Relaxed structures: W(110) on Ti2N(111) (anti-rutile structure)

The metal film is strained to fit the substrate, and the learned potential PET-MAD placed it. DFT then relaxed the substrate's upper half and the film's two nearest planes, with the rest of the film rigid.

The substrate's slab alone (24 N and 48 Ti atoms), relaxed in r2SCAN+rVV10:
72
Lattice="7.3538 5.5568 0 -9.9754 5.5568 0 0 0 27.3515" pbc="T T F"
N 1.325 1.003 5.5
N -2.874 6.56 5.5
N 2.902 6.56 5.5
Ti -2.825 2.21 5.558
Ti -7.024 7.767 5.558
Ti -1.248 7.767 5.558
Ti 0.097 2.614 5.78
Ti -7.46 4.924 5.756
Ti -1.684 4.924 5.756
Ti 4.093 4.924 5.756
Ti -4.102 8.171 5.78
Ti 1.674 8.171 5.78
Ti -4.511 5.348 5.913
Ti 1.265 5.348 5.913
Ti 7.042 5.348 5.913
N -1.577 3.179 6.795
N 4.2 3.179 6.795
N 0.001 8.736 6.795
Ti 1.385 1.049 7.736
Ti -2.814 6.606 7.736
Ti 2.963 6.606 7.736
Ti -1.505 1.461 7.94
Ti -3.228 3.717 7.915
Ti 2.548 3.717 7.915
N -4.481 5.35 7.95
N 1.295 5.35 7.95
N 7.071 5.35 7.95
Ti -5.704 7.018 7.94
Ti 0.072 7.018 7.94
Ti -1.651 9.274 7.915
Ti -6.132 4.132 8.15
Ti -0.356 4.132 8.15
Ti 5.421 4.132 8.15
N -3.155 1.981 9.091
N 2.622 1.981 9.091
N -1.577 7.538 9.091
Ti -4.355 5.349 10.008
Ti 1.421 5.349 10.008
Ti -2.778 10.906 10.008
Ti 0.918 2.488 10.158
N -6.035 4.174 10.23
N -0.259 4.174 10.23
N 5.518 4.174 10.23
Ti -3.281 8.044 10.158
Ti 2.495 8.044 10.158
Ti -7.242 5.869 10.332
Ti -1.465 5.869 10.332
Ti 4.311 5.869 10.332
Ti -1.979 3.015 10.402
Ti 3.797 3.015 10.402
Ti -0.402 8.571 10.402
N 0.916 0.871 11.376
N -3.283 6.428 11.376
N 2.494 6.428 11.376
Ti -0.897 1.288 12.313
Ti -5.964 4.096 12.278
Ti -0.188 4.096 12.278
Ti -5.097 6.845 12.313
Ti 0.68 6.845 12.313
Ti -4.387 9.653 12.278
Ti -2.886 4.781 12.496
Ti 2.89 4.781 12.496
Ti -1.309 10.338 12.496
Ti 2.164 1.947 12.594
N -1.899 3.029 12.611
N 3.877 3.029 12.611
Ti -2.035 7.504 12.594
Ti 3.741 7.504 12.594
N -0.322 8.586 12.611
N -6.832 5.795 12.673
N -1.055 5.795 12.673
N 4.721 5.795 12.673

The strained film alone (60 W atoms), relaxed in r2SCAN+rVV10:
60
Lattice="7.3538 5.5568 0 -9.9754 5.5568 0 0 0 27.3515" pbc="T T F"
W 1.365 1.248 14.779
W -1.12 1.989 14.779
W -3.606 2.73 14.779
W 3.816 3.1 14.779
W -6.091 3.471 14.779
W 1.331 3.841 14.779
W -1.154 4.582 14.779
W 6.268 4.953 14.779
W -3.64 5.323 14.779
W 3.782 5.694 14.779
W -6.125 6.064 14.779
W 1.297 6.434 14.779
W -1.188 7.175 14.779
W -3.674 7.916 14.779
W -1.223 9.769 14.779
W 0.137 0.32 17.049
W 2.589 2.173 17.049
W 0.103 2.914 17.049
W -2.382 3.655 17.049
W 5.04 4.025 17.049
W -4.867 4.396 17.049
W 2.555 4.766 17.049
W -7.353 5.136 17.049
W 0.069 5.507 17.049
W -2.416 6.248 17.049
W 5.006 6.618 17.049
W -4.901 6.989 17.049
W 2.521 7.359 17.049
W 0.035 8.1 17.049
W -2.45 8.841 17.049
W 1.362 1.246 19.377
W -1.123 1.987 19.377
W -3.609 2.728 19.377
W 3.813 3.098 19.377
W -6.094 3.468 19.377
W 1.328 3.839 19.377
W -1.157 4.58 19.377
W 6.265 4.95 19.377
W -3.643 5.321 19.377
W 3.779 5.691 19.377
W -6.128 6.062 19.377
W 1.294 6.432 19.377
W -1.191 7.173 19.377
W -3.677 7.914 19.377
W -1.226 9.766 19.377
W 0.136 0.319 21.612
W 2.588 2.172 21.612
W 0.102 2.913 21.612
W -2.383 3.654 21.612
W 5.039 4.024 21.612
W -4.868 4.394 21.612
W 2.554 4.765 21.612
W -7.354 5.136 21.612
W 0.068 5.506 21.612
W -2.417 6.247 21.612
W 5.005 6.617 21.612
W -4.902 6.988 21.612
W 2.52 7.358 21.612
W 0.034 8.099 21.612
W -2.451 8.84 21.612
